Relaxed structures from a DFT study of Si(OEt)4 adsorbed on bare bixbyite Y2O3(111)

They can include metastable forms and reference structures, such as a clean host or a free molecule. Learned potentials proposed many of the starting structures, and made any amorphous part.

A slab (C8H20O76SiY48), relaxed in r2SCAN+rVV10 with the first 40 atoms held:
153
Lattice="14.9658 0 0 -7.4829 12.9608 0 0 0 32" pbc="T T F"
O -0.028 6.558 5
O -1.793 9.699 5
O 1.81 9.658 5.001
O 3.585 6.307 5.317
O -3.818 6.697 5.316
O 0.222 12.912 5.317
O 9.199 3.11 5.449
O 7.665 6.412 5.45
O 10.955 0.029 5.457
O 5.573 3.434 5.451
O 2.027 3.454 5.459
O 9.457 9.473 5.458
Y 7.277 2.026 5.811
Y 9.565 5.29 5.811
Y 5.596 5.64 5.811
Y -0.003 8.639 5.75
Y -1.866 5.791 5.893
Y 3.393 8.45 5.894
Y -1.538 11.675 5.894
Y 11.103 2.109 6.04
Y 3.754 2.286 6.041
Y 1.62 5.535 6.039
Y 7.582 8.562 6.041
Y -3.504 8.785 6.039
Y 1.873 11.597 6.039
Y 0.318 2.337 6.259
Y -5.621 11.512 6.259
Y 5.294 12.068 6.259
O 1.976 0.774 6.368
O 13.301 1.325 6.368
O 7.161 10.857 6.368
O 5.379 0.816 6.641
O 11.563 4.25 6.64
O 5.496 7.889 6.642
O -0.355 4.382 6.806
O 3.86 10.463 6.805
O -3.515 11.072 6.805
O -1.696 7.598 7.076
O 1.743 7.694 7.076
O -0.058 10.624 7.076
O 7.553 2.291 7.976
O 5.675 5.28 7.98
O 9.205 5.403 7.975
O 10.996 1.899 8.213
O 3.625 2.486 8.215
O 7.813 8.578 8.215
O 0.294 2.103 8.441
O 2.008 5.131 8.357
O -4.053 8.65 8.354
O -5.796 11.651 8.44
O 2.026 12.14 8.365
O 5.505 12.156 8.443
Y 2.142 0.872 8.822
Y 5.586 1.346 8.814
Y 13.131 1.408 8.835
Y 11.013 4.162 8.806
Y 5.846 7.465 8.809
Y 7.175 10.672 8.848
Y 0.003 4.316 9.013
Y 7.48 4.329 9.013
Y -3.723 10.787 9.018
Y 3.724 10.803 9.025
Y 9.103 1.185 9.214
Y 3.946 4.484 9.224
Y 1.822 7.239 9.202
Y 9.38 7.303 9.222
Y -2.143 7.745 9.192
Y 0.273 10.938 9.225
O -0.289 6.513 9.595
O 1.967 9.448 9.604
O -1.702 9.908 9.602
O -2.009 3.508 9.678
O 5.443 9.47 9.689
O -3.43 12.947 9.693
O 7.136 0.093 9.844
O 11.321 6.143 9.823
O 3.96 6.743 9.823
O 5.751 3.251 10.052
O 9.282 3.375 10.053
O 7.403 6.362 10.058
O 13.211 0.941 10.966
O 1.705 1.027 10.962
O 7.553 10.968 10.977
O 0.36 4.243 11.23
O -3.952 10.573 11.227
O 3.602 11.15 11.245
O 9.483 0.772 11.392
O 3.398 4.386 11.405
O 9.588 7.837 11.383
O -1.985 7.811 11.619
O 0.261 10.772 11.567
O 1.651 7.321 11.672
Y -0.315 6.284 11.773
Y 2.15 9.556 11.795
Y -1.882 9.958 11.843
Y 7.503 0.106 12.047
Y -1.622 3.103 11.991
Y 11.206 6.351 11.994
Y 3.847 6.545 11.993
Y 5.605 10.002 11.999
Y -4.031 12.805 11.963
Y 1.869 2.841 12.141
Y 11.566 0.191 12.166
Y 9.378 3.035 12.216
Y 5.403 3.365 12.211
Y 7.679 6.629 12.223
Y 9.056 9.924 12.181
Y 7.467 12.958 12.276
O 7.311 2.264 12.564
O -2.032 5.178 12.581
O 9.381 5.225 12.6
O 5.757 5.543 12.587
O 3.99 8.623 12.576
O 3.84 1.91 12.707
O 11.381 2.347 12.717
O 7.265 8.699 12.732
O -1.967 12.117 12.838
O 0.033 2.079 13.034
O -5.702 11.94 13.04
O 5.668 11.941 13.049
H -4.792 8.311 13.922
H 0.98 8.86 14.08
O -2.965 10.33 14.065
H 1.323 10.629 14.091
O -0.66 10.041 14.21
H 9.633 0.98 14.339
Si -1.585 11.491 14.337
O -0.083 12.458 14.367
C 0.697 9.831 14.523
H -2.522 8.497 14.924
C -4.655 8.832 14.882
H -5.365 9.663 14.946
C -3.231 9.331 15.03
H 3.898 1.317 15.145
C 9.348 0.536 15.302
H 7.345 1.337 15.301
C 7.846 0.367 15.401
H -4.171 11.881 15.41
H 2.379 12.537 15.404
H 10.052 8.111 15.659
O -2.128 12.103 15.755
H -3.091 9.734 16.04
C 0.94 9.77 16.016
C 3.747 0.893 16.142
H 9.724 1.205 16.078
C -3.487 12.361 16.117
H 1.992 9.567 16.225
H 2.716 1.093 16.445
H 0.087 12.916 16.375
H 0.333 8.983 16.466
H 0.668 10.719 16.481
H 4.421 1.385 16.845
H -3.65 11.924 17.108

A slab (C8H20O76SiY48), relaxed in r2SCAN+rVV10 with the first 40 atoms held:
153
Lattice="14.9658 0 0 -7.4829 12.9608 0 0 0 32" pbc="T T F"
O -0.028 6.558 5
O -1.793 9.699 5
O 1.81 9.658 5.001
O 3.585 6.307 5.317
O -3.818 6.697 5.316
O 0.222 12.912 5.317
O 9.199 3.11 5.449
O 7.665 6.412 5.45
O 10.955 0.029 5.457
O 5.573 3.434 5.451
O 2.027 3.454 5.459
O 9.457 9.473 5.458
Y 7.277 2.026 5.811
Y 9.565 5.29 5.811
Y 5.596 5.64 5.811
Y -0.003 8.639 5.75
Y -1.866 5.791 5.893
Y 3.393 8.45 5.894
Y -1.538 11.675 5.894
Y 11.103 2.109 6.04
Y 3.754 2.286 6.041
Y 1.62 5.535 6.039
Y 7.582 8.562 6.041
Y -3.504 8.785 6.039
Y 1.873 11.597 6.039
Y 0.318 2.337 6.259
Y -5.621 11.512 6.259
Y 5.294 12.068 6.259
O 1.976 0.774 6.368
O 13.301 1.325 6.368
O 7.161 10.857 6.368
O 5.379 0.816 6.641
O 11.563 4.25 6.64
O 5.496 7.889 6.642
O -0.355 4.382 6.806
O 3.86 10.463 6.805
O -3.515 11.072 6.805
O -1.696 7.598 7.076
O 1.743 7.694 7.076
O -0.058 10.624 7.076
O 7.552 2.284 7.977
O 5.676 5.279 7.976
O 9.204 5.401 7.973
O 10.995 1.899 8.211
O 3.622 2.48 8.219
O 7.813 8.575 8.213
O 0.294 2.106 8.446
O 2.004 5.13 8.353
O -4.058 8.659 8.362
O -5.8 11.649 8.445
O 2.03 12.139 8.357
O 5.502 12.159 8.439
Y 5.577 1.333 8.822
Y 13.132 1.413 8.833
Y 11.011 4.162 8.805
Y 5.846 7.461 8.808
Y 7.167 10.669 8.831
Y 2.145 0.868 8.854
Y -0.003 4.318 9.011
Y 7.476 4.322 9.009
Y -3.735 10.807 9.034
Y 3.73 10.803 9.019
Y 9.104 1.185 9.21
Y 3.945 4.481 9.216
Y 1.822 7.232 9.197
Y 9.379 7.298 9.216
Y -2.146 7.754 9.189
Y 0.291 10.934 9.207
O -0.293 6.52 9.588
O 1.974 9.444 9.597
O -1.696 9.93 9.566
O -2.014 3.511 9.678
O 5.437 9.467 9.68
O -3.43 12.945 9.717
O 7.144 0.069 9.835
O 11.323 6.147 9.82
O 3.96 6.746 9.817
O 5.748 3.249 10.043
O 9.282 3.374 10.05
O 7.402 6.356 10.054
O 13.205 0.949 10.963
O 1.696 1.017 10.989
O 7.523 10.971 10.955
O 0.343 4.254 11.226
O 3.604 11.146 11.236
O -3.946 10.569 11.283
O 9.485 0.769 11.382
O 3.389 4.402 11.383
O 9.577 7.831 11.376
O -1.982 7.839 11.616
O 0.29 10.74 11.61
O 1.649 7.32 11.669
Y -0.322 6.297 11.766
Y 2.164 9.542 11.779
Y -1.855 10.014 11.783
Y 7.49 0.101 12.034
Y -1.63 3.111 11.997
Y 11.203 6.361 11.99
Y 3.848 6.54 11.988
Y 5.593 10.004 11.995
Y 1.858 2.857 12.127
Y 9.009 9.915 12.137
Y -4.037 12.815 12.115
Y 11.56 0.193 12.156
Y 9.373 3.03 12.214
Y 5.398 3.366 12.204
Y 7.676 6.619 12.218
Y 14.933 0.002 12.265
O 7.307 2.258 12.545
O -2.036 5.192 12.586
O 9.385 5.223 12.595
O 5.754 5.542 12.584
O 3.993 8.618 12.578
O 3.816 1.967 12.694
O 11.375 2.344 12.725
O 7.251 8.69 12.723
O -1.939 12.119 12.755
O 0.025 2.084 13.037
O 5.653 11.94 13.045
O -5.776 11.886 13.051
H -4.027 8.543 13.722
H 9.706 0.319 14.103
O -1.925 10.089 14.156
O -0.167 12.321 14.298
H 1.307 10.898 14.426
Si -1.842 11.781 14.452
O -3.366 12.52 14.556
C -3.889 8.829 14.776
H -1.837 8.175 14.865
H 2.068 1.308 14.979
C -2.418 9.085 15.044
H -4.48 9.73 14.962
C 0.947 11.78 14.986
C 2.046 12.818 15.084
H -5.137 11.888 15.337
H -4.275 8.023 15.403
H 2.982 12.382 15.438
C -4.309 12.539 15.63
H 9.245 0.673 15.751
C 2.643 0.978 15.846
H 3.457 1.688 16.013
H 0.649 11.419 15.973
H -2.259 9.406 16.074
O -1.654 11.582 16.135
H -3.846 12.141 16.535
H 1.979 0.994 16.713
H 7.054 0.147 16.811
H 5.338 0.524 16.802
C -1.425 12.678 16.994
C -1.531 12.218 18.432
H -0.805 11.428 18.633
H -2.528 11.822 18.635
H 6.141 0.084 19.119

A slab (C8H20O76SiY48), relaxed in r2SCAN+rVV10 with the first 40 atoms held:
153
Lattice="14.9658 0 0 -7.4829 12.9608 0 0 0 32" pbc="T T F"
O -0.028 6.558 5
O -1.793 9.699 5
O 1.81 9.658 5.001
O 3.585 6.307 5.317
O -3.818 6.697 5.316
O 0.222 12.912 5.317
O 9.199 3.11 5.449
O 7.665 6.412 5.45
O 10.955 0.029 5.457
O 5.573 3.434 5.451
O 2.027 3.454 5.459
O 9.457 9.473 5.458
Y 7.277 2.026 5.811
Y 9.565 5.29 5.811
Y 5.596 5.64 5.811
Y -0.003 8.639 5.75
Y -1.866 5.791 5.893
Y 3.393 8.45 5.894
Y -1.538 11.675 5.894
Y 11.103 2.109 6.04
Y 3.754 2.286 6.041
Y 1.62 5.535 6.039
Y 7.582 8.562 6.041
Y -3.504 8.785 6.039
Y 1.873 11.597 6.039
Y 0.318 2.337 6.259
Y -5.621 11.512 6.259
Y 5.294 12.068 6.259
O 1.976 0.774 6.368
O 13.301 1.325 6.368
O 7.161 10.857 6.368
O 5.379 0.816 6.641
O 11.563 4.25 6.64
O 5.496 7.889 6.642
O -0.355 4.382 6.806
O 3.86 10.463 6.805
O -3.515 11.072 6.805
O -1.696 7.598 7.076
O 1.743 7.694 7.076
O -0.058 10.624 7.076
O 7.553 2.288 7.975
O 5.68 5.275 7.977
O 9.205 5.404 7.976
O 10.998 1.901 8.213
O 3.624 2.483 8.211
O 7.817 8.575 8.214
O 0.285 2.113 8.44
O 2.003 5.129 8.359
O -4.053 8.654 8.358
O -5.805 11.649 8.438
O 2.039 12.134 8.36
O 5.501 12.157 8.443
Y 2.132 0.876 8.822
Y 5.586 1.33 8.812
Y 13.13 1.411 8.839
Y 11.011 4.161 8.806
Y 5.852 7.457 8.805
Y 7.168 10.673 8.828
Y -0.005 4.324 9.019
Y 7.48 4.319 9.011
Y -3.735 10.794 9.019
Y 3.723 10.79 9.027
Y 9.105 1.178 9.221
Y 3.946 4.474 9.21
Y 1.824 7.239 9.203
Y 9.383 7.299 9.222
Y -2.139 7.767 9.205
Y 0.301 10.929 9.212
O -0.29 6.528 9.597
O 1.967 9.442 9.612
O -1.689 9.947 9.592
O -2.016 3.51 9.688
O 5.449 9.464 9.68
O -3.452 12.948 9.666
O 7.153 0.07 9.819
O 11.327 6.149 9.819
O 3.966 6.738 9.809
O 5.754 3.235 10.051
O 9.279 3.373 10.055
O 7.403 6.357 10.06
O 13.212 0.946 10.973
O 1.68 1.045 10.956
O 7.534 10.982 10.961
O 0.34 4.26 11.238
O -3.975 10.531 11.234
O 3.619 11.127 11.251
O 9.479 0.769 11.383
O 3.399 4.379 11.381
O 9.578 7.823 11.394
O -1.99 7.852 11.621
O 0.299 10.75 11.634
O 1.67 7.302 11.681
Y -0.325 6.315 11.777
Y 2.167 9.533 11.837
Y -1.85 10.087 11.801
Y 7.416 0.058 12.032
Y -1.629 3.111 12.004
Y 11.21 6.359 11.985
Y 3.857 6.52 11.971
Y 5.611 10.001 11.974
Y -3.997 12.825 11.957
Y 11.556 0.19 12.147
Y 1.855 2.852 12.136
Y 9.02 9.927 12.133
Y 9.366 3.005 12.216
Y 5.394 3.346 12.21
Y 7.684 6.614 12.223
Y 14.96 0.001 12.29
O -2.002 12.176 12.523
O 7.301 2.239 12.613
O -2.03 5.193 12.603
O 9.387 5.213 12.603
O 5.76 5.52 12.599
O 4.037 8.591 12.58
O 3.804 1.947 12.741
O 11.373 2.333 12.747
O 7.262 8.692 12.738
O 0.022 2.081 13.048
O -5.69 11.899 13.052
O 5.666 11.936 13.053
H -3.615 9.081 13.574
O 1.519 9.827 14.263
O -1.146 9.905 14.311
O 0.344 12.217 14.443
H -2.724 11.224 14.545
H 6.58 0.895 14.574
H 3.259 8.812 14.607
H 3.947 11.168 14.59
C -3.441 9.185 14.653
C -2.413 10.255 14.945
Si 0.225 10.639 14.865
H -3.129 8.209 15.032
H 8.949 1.549 15.126
H -4.388 9.465 15.118
C 2.654 9.529 15.162
C 7.203 0.307 15.251
C 3.457 10.763 15.48
C 8.276 1.149 15.887
H -2.258 10.343 16.024
H 2.849 11.535 15.957
H -0.921 12.805 16.003
H 2.253 9.064 16.063
H 0.372 7.899 16.178
H 4.26 10.492 16.17
H 7.821 1.992 16.41
H -1.31 8.285 16.549
O 0.217 10.643 16.482
H 8.862 0.569 16.601
C -0.301 8.265 16.957
C 0.125 9.623 17.475
H -0.283 7.546 17.778
H 1.104 9.554 17.96
H -0.584 9.98 18.227

The free adsorbate (C8H20O4Si), relaxed in r2SCAN+rVV10:
33
C8H20O4Si
Si -0.041 -0.371 -0.235
C -3.436 -1.814 -1.617
C -2.086 -1.945 -0.953
O -1.389 -0.704 -1.076
H -3.316 -1.554 -2.669
H -4.027 -1.033 -1.137
H -3.985 -2.755 -1.551
H -1.493 -2.735 -1.422
H -2.202 -2.209 0.106
C 2.745 -1.242 1.304
C 2.284 -1.735 -0.052
O 0.865 -1.717 -0.173
H 3.832 -1.312 1.382
H 2.458 -0.2 1.461
H 2.297 -1.836 2.101
H 2.723 -1.13 -0.852
H 2.594 -2.771 -0.208
C -1.848 2.057 1.18
C -1.667 0.639 1.679
O -0.414 0.081 1.29
H -1.055 2.705 1.555
H -1.837 2.087 0.088
H -2.806 2.456 1.52
H -1.692 0.609 2.771
H -2.481 0.006 1.309
C 2.737 2.153 -0.915
C 1.289 2.014 -0.501
O 0.752 0.804 -1.021
H 2.827 2.116 -2.001
H 3.141 3.106 -0.566
H 3.34 1.349 -0.492
H 1.194 2.031 0.59
H 0.698 2.846 -0.897
